Relaxed crystal structures

Sr3O2(SO4) (I41/amd), relaxed in r2SCAN:
{"group": "I4_1/amd", "origin": 2, "cell": {"a": 5.081, "c": 31.287}, "sites": [["Sr", "4a", 0, 0.75, 0.125], ["Sr", "8e", 0, 0.25, 0.0337], ["S", "4b", 0, 0.25, 0.375], ["O", "8e", 0, 0.25, 0.793], ["O", "16h", 0, 0.0099, 0.3488]]}

Sr3O2(SO4) (Cmc21), relaxed in r2SCAN:
{"group": "Cmc2_1", "cell": {"a": 9.628, "b": 11.675, "c": 6.052}, "sites": [["Sr", "4a", 0, 0.0882, 0.25], ["Sr", "8b", 0.2868, 0.1024, 0.7523], ["S", "4a", 0, 0.3253, 0.7545], ["O", "8b", 0.1629, -0.0012, 0.0001], ["O", "8b", 0.1255, 0.2774, 0.646], ["O", "4a", 0, 0.4519, 0.7302], ["O", "4a", 0, 0.295, 0.9951]]}

Sr3O2(SO4) (P-1), relaxed in r2SCAN:
{"group": "P-1", "cell": {"a": 5.087, "b": 4.999, "c": 23.335, "alpha": 89.08, "beta": 90.49, "gamma": 88.81}, "sites": [["S", "2i", 0.0037, 0.2461, 0.0661], ["Sr", "2i", 0.4989, 0.7426, 0.0639], ["O", "2i", 0.229, 0.3327, 0.0307], ["O", "2i", 0.7795, 0.1626, 0.03], ["O", "2i", 0.9147, 0.4749, 0.1012], ["O", "2i", 0.0953, 0.0162, 0.1022], ["S", "2i", 0.5246, 0.2165, 0.1938], ["Sr", "2i", -0.0026, 0.7479, 0.1987], ["O", "2i", 0.768, 0.2856, 0.2255], ["O", "2i", 0.3301, 0.0921, 0.2323], ["O", "2i", 0.4109, 0.4649, 0.1675], ["O", "2i", 0.6014, 0.0146, 0.1512], ["O", "2i", 0.4978, 0.2707, 0.3441], ["O", "2i", -0.0116, 0.7512, 0.3087], ["Sr", "2i", -0.0051, 0.2566, 0.3264], ["Sr", "2i", 0.4925, 0.7669, 0.3292], ["Sr", "2i", 0.4985, 0.2557, 0.4448], ["Sr", "2i", -0.0029, 0.7533, 0.4444], ["O", "2i", -0.0013, 0.253, 0.4468], ["O", "2i", 0.4962, 0.7574, 0.4386]]}

Sr3O2(SO4) (P-1), relaxed in r2SCAN:
{"group": "P-1", "cell": {"a": 5.096, "b": 5.048, "c": 45.681, "alpha": 89.42, "beta": 90.32, "gamma": 89.36}, "sites": [["S", "2i", 0.0017, 0.2469, 0.0332], ["Sr", "2i", 0.5018, 0.7473, 0.0329], ["O", "2i", 0.2263, 0.3324, 0.015], ["O", "2i", 0.7752, 0.1647, 0.015], ["O", "2i", 0.9162, 0.4732, 0.0514], ["O", "2i", 0.0887, 0.0172, 0.0513], ["S", "2i", 0.5043, 0.2418, 0.0987], ["Sr", "2i", 0.0057, 0.7405, 0.0991], ["O", "2i", 0.4173, 0.4707, 0.0804], ["O", "2i", 0.5905, 0.0148, 0.0807], ["O", "2i", 0.7301, 0.3253, 0.1169], ["O", "2i", 0.279, 0.1568, 0.1168], ["S", "2i", 0.509, 0.737, 0.1653], ["Sr", "2i", 1.0049, 0.2315, 0.1645], ["O", "2i", 0.7344, 0.824, 0.1472], ["O", "2i", 0.2853, 0.6526, 0.1469], ["O", "2i", 0.4214, 0.9644, 0.1833], ["O", "2i", 0.5994, 0.5099, 0.1837], ["S", "2i", 0.0303, 0.7077, 0.2305], ["Sr", "2i", 0.4995, 0.244, 0.233], ["O", "2i", 0.2749, 0.7773, 0.2464], ["O", "2i", 0.838, 0.5799, 0.2502], ["O", "2i", 0.9157, 0.9538, 0.2176], ["O", "2i", 0.1054, 0.5092, 0.2084], ["O", "2i", 0.9923, 0.7818, 0.3065], ["O", "2i", 0.4848, 0.2556, 0.2895], ["Sr", "2i", 0.4917, 0.7626, 0.2982], ["Sr", "2i", 0.9889, 0.2742, 0.2994], ["Sr", "2i", 0.9932, 0.7654, 0.3579], ["Sr", "2i", 0.4923, 0.2611, 0.3575], ["O", "2i", 0.493, 0.7602, 0.3572], ["O", "2i", 0.9919, 0.267, 0.3566], ["O", "2i", -0.0042, 0.7587, 0.416], ["O", "2i", 0.4953, 0.2571, 0.4131], ["Sr", "2i", 0.4957, 0.7573, 0.4144], ["Sr", "2i", -0.0046, 0.2587, 0.4144], ["Sr", "2i", -0.0014, 0.7528, 0.4716], ["Sr", "2i", 0.4985, 0.2525, 0.4714], ["O", "2i", 0.4986, 0.7524, 0.4718], ["O", "2i", -0.0016, 0.2529, 0.4711]]}

Sr3O2(SO4) (P21/m), relaxed in r2SCAN:
{"group": "P2_1/m", "cell": {"a": 8.279, "b": 5.193, "c": 28.568, "beta": 84.97}, "sites": [["Sr", "2e", 0.1727, 0.25, 0.0394], ["Sr", "2e", 0.6616, 0.25, 0.0872], ["Sr", "2e", 0.2703, 0.75, 0.1562], ["Sr", "2e", 0.763, 0.75, 0.2087], ["S", "2e", 0.4259, 0.75, 0.045], ["O", "2e", 0.5894, 0.75, 0.0214], ["O", "2e", 0.2994, 0.75, 0.0118], ["O", "4f", 0.4033, 0.9803, 0.0761], ["S", "2e", 0.9106, 0.75, 0.0761], ["O", "2e", 0.0626, 0.75, 0.0988], ["O", "2e", 0.766, 0.75, 0.1103], ["O", "4f", 0.9056, 0.5185, 0.0457], ["S", "2e", 1.0245, 0.25, 0.1696], ["O", "2e", 0.8768, 0.25, 0.1445], ["O", "2e", 0.1727, 0.25, 0.1362], ["O", "4f", 1.0267, 0.0169, 0.1994], ["S", "2e", 0.505, 0.25, 0.2049], ["O", "2e", 0.3553, 0.25, 0.2354], ["O", "2e", 0.6495, 0.25, 0.2326], ["O", "4f", 0.5183, 0.0186, 0.1738], ["Sr", "2e", 0.8566, 0.25, 0.2915], ["O", "2e", 0.8331, 0.75, 0.2865], ["Sr", "2e", 0.1148, 0.75, 0.318], ["O", "2e", 0.1063, 0.25, 0.3238], ["Sr", "2e", 0.3917, 0.25, 0.3407], ["O", "2e", 0.3892, 0.75, 0.3461], ["Sr", "2e", 0.6808, 0.75, 0.3674], ["O", "2e", 0.6901, 0.25, 0.3674], ["Sr", "2e", 0.9828, 0.25, 0.4038], ["O", "2e", 0.9804, 0.75, 0.3998], ["Sr", "2e", 0.2745, 0.75, 0.4294], ["O", "2e", 0.2772, 0.25, 0.4283], ["Sr", "2e", 0.5623, 0.25, 0.456], ["O", "2e", 0.5649, 0.75, 0.4572], ["Sr", "2e", 0.8508, 0.75, 0.4847], ["O", "2e", 0.8531, 0.25, 0.4865]]}

Sr3O2(SO4) (C2/m), relaxed in r2SCAN:
{"group": "C2/m", "cell": {"a": 66.037, "b": 5.2, "c": 7.189, "beta": 92.49}, "sites": [["Sr", "4i", 0.2734, 0, 0.1531], ["Sr", "4i", 0.2896, 0.5, 0.663], ["Sr", "4i", 0.3354, 0, 0.3722], ["Sr", "4i", 0.3539, 0.5, 0.9104], ["S", "4i", 0.2583, 0, 0.6907], ["O", "4i", 0.2388, 0, 0.5865], ["O", "4i", 0.2756, 0, 0.5678], ["O", "8j", 0.2598, 0.2308, 0.8139], ["S", "4i", 0.3042, 0.5, 0.208], ["O", "4i", 0.3241, 0.5, 0.1276], ["O", "4i", 0.2874, 0.5, 0.0649], ["O", "8j", 0.3022, 0.2691, 0.3288], ["S", "4i", 0.3222, 0, 0.8318], ["O", "4i", 0.3041, 0, 0.9424], ["O", "4i", 0.3412, 0, 0.9526], ["O", "8j", 0.3225, 0.2306, 0.7102], ["S", "4i", 0.3678, 0.5, 0.3671], ["O", "4i", 0.3888, 0.5, 0.4393], ["O", "4i", 0.3534, 0.5, 0.5221], ["O", "8j", 0.3634, 0.2685, 0.2502], ["Sr", "4i", 0.3923, 0, 0.9847], ["O", "4i", 0.3888, 0.5, 0.9422], ["Sr", "4i", 0.4159, 0.5, 0.7172], ["Sr", "4i", 0.4182, 0.5, 0.2095], ["O", "4i", 0.4173, 0, 0.7475], ["O", "4i", 0.4189, 0, 0.2029], ["Sr", "4i", 0.4459, 0, 0.9771], ["Sr", "4i", 0.4427, 0, 0.4819], ["O", "4i", 0.4445, 0.5, 0.9757], ["O", "4i", 0.4433, 0.5, 0.4761], ["Sr", "4i", 0.4721, 0.5, 0.7363], ["Sr", "4i", 0.4725, 0.5, 0.2413], ["O", "4i", 0.4725, 0, 0.7358], ["O", "4i", 0.4725, 0, 0.2428], ["Sr", "2b", 0, 0.5, 0], ["Sr", "2d", 0, 0.5, 0.5], ["O", "2a", 0, 0, 0], ["O", "2c", 0, 0, 0.5]]}

Sr3O2(SO4) (P-1), relaxed in r2SCAN:
{"group": "P-1", "cell": {"a": 8.067, "b": 5.389, "c": 7.991, "alpha": 71.05, "beta": 83.17, "gamma": 70.73}, "sites": [["Sr", "2i", 0.8315, 0.4915, 0.1849], ["Sr", "2i", 0.2026, 0.7477, 0.2532], ["Sr", "2i", 0.4743, 0.1682, 0.1747], ["O", "2i", 0.1652, 0.41, 0.1278], ["O", "2i", 0.4922, 0.7014, 0.1371], ["S", "2i", 0.8064, 0.8816, 0.4379], ["O", "2i", 0.8378, -0.0322, 0.2379], ["O", "2i", 0.9784, 0.7524, 0.5205], ["O", "2i", 0.7026, 0.1319, 0.4844], ["O", "2i", 0.7016, 0.6906, 0.4768]]}

Sr3O2(SO4) (P-1), relaxed in r2SCAN:
{"group": "P-1", "cell": {"a": 5.04, "b": 5.04, "c": 50.084, "alpha": 89.57, "beta": 87.43, "gamma": 87.76}, "sites": [["Sr", "2i", 0.3224, 0.6597, 0.0362], ["S", "2i", 0.8141, 0.1676, 0.0367], ["O", "2i", 0.1039, 0.207, 0.0365], ["O", "2i", 0.775, 0.8779, 0.0365], ["O", "2i", 0.6948, 0.2987, 0.0131], ["O", "2i", 0.6767, 0.293, 0.0605], ["Sr", "2i", 0.6142, 0.3307, 0.1099], ["S", "2i", 0.1204, 0.8249, 0.109], ["O", "2i", 0.8305, 0.7855, 0.1094], ["O", "2i", 0.1594, 0.1147, 0.1094], ["O", "2i", 0.2568, 0.7006, 0.0851], ["O", "2i", 0.2413, 0.6926, 0.1324], ["Sr", "2i", 0.2598, 0.6497, 0.1813], ["S", "2i", 0.7499, 0.1588, 0.1829], ["O", "2i", 0.0396, 0.1992, 0.1818], ["O", "2i", 0.71, 0.8696, 0.1818], ["O", "2i", 0.624, 0.2962, 0.1599], ["O", "2i", 0.6204, 0.2761, 0.2075], ["Sr", "2i", 0.6142, 0.257, 0.2588], ["S", "2i", 0.0914, 0.7813, 0.2564], ["O", "2i", 0.8051, 0.7335, 0.2632], ["O", "2i", 0.1351, 0.0644, 0.2632], ["O", "2i", 0.1468, 0.7402, 0.2278], ["O", "2i", 0.2648, 0.601, 0.2716], ["O", "2i", 0.5929, 0.2529, 0.3084], ["O", "2i", 0.0675, 0.771, 0.3228], ["Sr", "2i", 0.5773, 0.7575, 0.3158], ["Sr", "2i", 0.0848, 0.2649, 0.3158], ["Sr", "2i", 0.5594, 0.256, 0.3694], ["Sr", "2i", 0.056, 0.7591, 0.3699], ["O", "2i", 0.5555, 0.7552, 0.369], ["O", "2i", 0.0606, 0.2601, 0.3688], ["O", "2i", 0.536, 0.2539, 0.4204], ["O", "2i", 0.0334, 0.755, 0.4231], ["Sr", "2i", 0.5342, 0.754, 0.4216], ["Sr", "2i", 0.0353, 0.255, 0.4216], ["Sr", "2i", 0.5118, 0.2514, 0.4738], ["Sr", "2i", 0.0113, 0.7516, 0.474], ["O", "2i", 0.5112, 0.7513, 0.4741], ["O", "2i", 0.012, 0.2517, 0.4736]]}

Sr3O2(SO4) (P-1), relaxed in r2SCAN:
{"group": "P-1", "cell": {"a": 8.293, "b": 5.113, "c": 28.528, "alpha": 87.29, "beta": 91.7, "gamma": 91.33}, "sites": [["Sr", "2i", 0.1886, 0.239, 0.0404], ["Sr", "2i", 0.6999, 0.2281, 0.0844], ["Sr", "2i", 0.3311, 0.7566, 0.1567], ["Sr", "2i", 0.8372, 0.7519, 0.2145], ["S", "2i", 0.4454, 0.739, 0.0462], ["O", "2i", 0.5979, 0.7566, 0.0219], ["O", "2i", 0.3045, 0.7272, 0.0136], ["O", "2i", 0.4312, 0.9709, 0.0756], ["O", "2i", 0.4418, 0.5046, 0.0791], ["S", "2i", 0.9404, 0.7391, 0.076], ["O", "2i", 0.1016, 0.7606, 0.0981], ["O", "2i", 0.8094, 0.7187, 0.1102], ["O", "2i", 0.9306, 0.5068, 0.0467], ["O", "2i", 0.916, 0.9742, 0.0441], ["S", "2i", 0.0852, 0.2407, 0.1697], ["O", "2i", 0.9304, 0.2056, 0.1443], ["O", "2i", 0.2222, 0.252, 0.1369], ["O", "2i", 0.1095, 1.0078, 0.2022], ["O", "2i", 0.0873, 0.4864, 0.1948], ["S", "2i", 0.5803, 0.2038, 0.2125], ["O", "2i", 0.4834, 0.0246, 0.2426], ["O", "2i", 0.748, 0.2341, 0.2319], ["O", "2i", 0.5897, 1.0761, 0.1662], ["O", "2i", 0.5162, 0.47, 0.205], ["Sr", "2i", 0.212, 0.8174, 0.2864], ["O", "2i", 0.1913, 0.3169, 0.298], ["Sr", "2i", 0.9174, 0.2865, 0.3149], ["O", "2i", 0.9048, 0.7814, 0.2967], ["Sr", "2i", 0.6328, 0.7918, 0.3426], ["O", "2i", 0.6404, 0.2937, 0.3499], ["Sr", "2i", 0.3421, 0.2877, 0.3686], ["O", "2i", 0.3377, 0.7893, 0.3675], ["Sr", "2i", 0.0425, 0.7716, 0.401], ["O", "2i", 0.0313, 0.2705, 0.4019], ["Sr", "2i", 0.7419, 0.2687, 0.4301], ["O", "2i", 0.7447, 0.7703, 0.4257], ["Sr", "2i", 0.4471, 0.762, 0.4561], ["O", "2i", 0.4425, 0.2609, 0.4601], ["Sr", "2i", 0.1498, 0.2522, 0.4851], ["O", "2i", 0.147, 0.7525, 0.4823]]}

Sr3O2(SO4) (P-1), relaxed in r2SCAN:
{"group": "P-1", "cell": {"a": 7.271, "b": 6.475, "c": 28.053, "alpha": 91.34, "beta": 86.29, "gamma": 90}, "sites": [["Sr", "2i", 0.9835, 0.673, 0.0664], ["Sr", "2i", 0.4836, 0.1611, 0.0659], ["S", "2i", 0.9839, 0.1712, 0.0648], ["S", "2i", 0.4835, 0.6657, 0.0664], ["O", "2i", 0.1476, 0.037, 0.0653], ["O", "2i", 0.8199, 0.037, 0.0653], ["O", "2i", 0.6486, 0.5287, 0.0666], ["O", "2i", 0.3183, 0.5287, 0.0666], ["O", "2i", 0.9944, 0.3049, 0.0229], ["O", "2i", 0.4945, 0.7906, 0.0224], ["O", "2i", 0.9731, 0.3119, 0.1079], ["O", "2i", 0.4733, 0.808, 0.1077], ["S", "2i", 0.9471, 0.8083, 0.2116], ["O", "2i", 0.9602, 0.7689, 0.1596], ["O", "2i", 0.9439, 0.0342, 0.2243], ["O", "2i", 0.1067, 0.7147, 0.2329], ["O", "2i", 0.7769, 0.7146, 0.2329], ["S", "2i", 0.4481, 0.2032, 0.2073], ["O", "2i", 0.4609, 0.2012, 0.1557], ["O", "2i", 0.4428, -0.0041, 0.2286], ["O", "2i", 0.6099, 0.3162, 0.2263], ["O", "2i", 0.277, 0.3163, 0.2263], ["Sr", "2i", 0.952, 0.3736, 0.1921], ["Sr", "2i", 0.4278, 0.5785, 0.2886], ["Sr", "2i", 0.1724, 0.0473, 0.2951], ["Sr", "2i", 0.68, 0.0471, 0.295], ["O", "2i", 0.9143, 0.1974, 0.3421], ["O", "2i", 0.416, 0.2483, 0.336], ["O", "2i", 0.1915, 0.7483, 0.3443], ["O", "2i", 0.6364, 0.7481, 0.3443], ["Sr", "2i", 0.9012, 0.8954, 0.3953], ["Sr", "2i", 0.4002, 0.9054, 0.3993], ["Sr", "2i", 0.148, 0.4134, 0.3911], ["Sr", "2i", 0.6565, 0.4129, 0.3911], ["O", "2i", 0.8885, 0.5734, 0.4457], ["O", "2i", 0.3883, 0.5728, 0.447], ["O", "2i", 0.1356, 0.0832, 0.4478], ["O", "2i", 0.6405, 0.0826, 0.448], ["Sr", "2i", 0.8758, 0.2512, 0.4985], ["Sr", "2i", 0.3748, 0.255, 0.4989]]}

Sr3O2(SO4) (P-1), relaxed in r2SCAN:
{"group": "P-1", "cell": {"a": 8.266, "b": 5.189, "c": 28.557, "alpha": 89.37, "beta": 84.91, "gamma": 89.48}, "sites": [["Sr", "2i", 0.1738, 0.2265, 0.0402], ["Sr", "2i", 0.6649, 0.2596, 0.0834], ["Sr", "2i", 0.2629, 0.711, 0.1594], ["Sr", "2i", 0.7509, 0.7637, 0.21], ["S", "2i", 0.4272, 0.7426, 0.0463], ["O", "2i", 0.592, 0.7221, 0.0234], ["O", "2i", 0.3043, 0.7716, 0.0122], ["O", "2i", 0.4133, 0.9676, 0.0785], ["O", "2i", 0.3917, 0.5079, 0.0757], ["S", "2i", 0.9127, 0.7424, 0.0763], ["O", "2i", 0.0647, 0.7585, 0.0988], ["O", "2i", 0.7678, 0.7311, 0.1104], ["O", "2i", 0.9158, 0.5085, 0.0466], ["O", "2i", 0.9008, 0.9711, 0.0449], ["S", "2i", 0.0118, 0.2287, 0.1702], ["O", "2i", 0.8616, 0.1966, 0.1469], ["O", "2i", 0.1569, 0.2458, 0.1358], ["O", "2i", 0.0312, 0.0042, 0.2019], ["O", "2i", 0.0001, 0.468, 0.1983], ["S", "2i", 0.4875, 0.2739, 0.2065], ["O", "2i", 0.3386, 0.381, 0.2302], ["O", "2i", 0.6244, 0.2846, 0.2369], ["O", "2i", 0.5319, 0.4336, 0.1635], ["O", "2i", 0.4709, 0.0001, 0.1928], ["Sr", "2i", 0.8559, 0.2608, 0.2906], ["O", "2i", 0.831, 0.7616, 0.2863], ["Sr", "2i", 0.1168, 0.7576, 0.3171], ["O", "2i", 0.107, 0.2554, 0.3229], ["Sr", "2i", 0.3928, 0.2599, 0.3415], ["O", "2i", 0.3893, 0.7602, 0.3465], ["Sr", "2i", 0.6817, 0.7572, 0.3674], ["O", "2i", 0.6911, 0.2573, 0.3673], ["Sr", "2i", 0.9827, 0.2545, 0.4032], ["O", "2i", 0.9809, 0.7542, 0.3994], ["Sr", "2i", 0.274, 0.7545, 0.4294], ["O", "2i", 0.2775, 0.2549, 0.4282], ["Sr", "2i", 0.5628, 0.2524, 0.4562], ["O", "2i", 0.5651, 0.7523, 0.4573], ["Sr", "2i", 0.8514, 0.7503, 0.4847], ["O", "2i", 0.8538, 0.2501, 0.4863]]}

Sr3O2(SO4) (P21/c), relaxed in r2SCAN:
{"group": "P2_1/c", "cell": {"a": 24.306, "b": 7.326, "c": 7.005, "beta": 94.15}, "sites": [["Sr", "4e", 0.0003, 0.1261, 0.2447], ["Sr", "4e", 0.1164, 0.6144, 0.6052], ["Sr", "4e", 0.1232, 0.1335, 0.5597], ["Sr", "4e", 0.2588, 0.1363, 0.295], ["Sr", "4e", 0.3609, 0.6355, 0.5523], ["Sr", "4e", 0.4932, 0.6203, 0.2835], ["S", "4e", 0.2376, 0.5864, 0.2879], ["S", "4e", 0.3824, 0.0872, 0.556], ["O", "4e", 0.0565, 0.1217, 0.9357], ["O", "4e", 0.0621, 0.6302, 0.9147], ["O", "4e", 0.1651, 0.1314, 0.2606], ["O", "4e", 0.1795, 0.6392, 0.3092], ["O", "4e", 0.239, 0.0342, 0.6189], ["O", "4e", 0.2596, 0.0232, 0.9553], ["O", "4e", 0.2725, 0.7512, 0.7705], ["O", "4e", 0.348, 0.2489, 0.0732], ["O", "4e", 0.3587, 0.5249, 0.8928], ["O", "4e", 0.3817, 0.5302, 0.2284], ["O", "4e", 0.4403, 0.1364, 0.5288], ["O", "4e", 0.4548, 0.6372, 0.5872]]}

Sr3O2(SO4) (Ccce), relaxed in r2SCAN+rVV10:
{"group": "Ccce", "origin": 2, "cell": {"a": 6.779, "b": 12.808, "c": 6.783}, "sites": [["Sr", "4a", 0, 0.25, 0.25], ["Sr", "8h", 0.25, 0, 0.0056], ["S", "4b", 0, 0.25, 0.75], ["O", "8f", 0, 0.0557, 0.25], ["O", "16i", 0.1274, 0.1848, 0.6226]]}
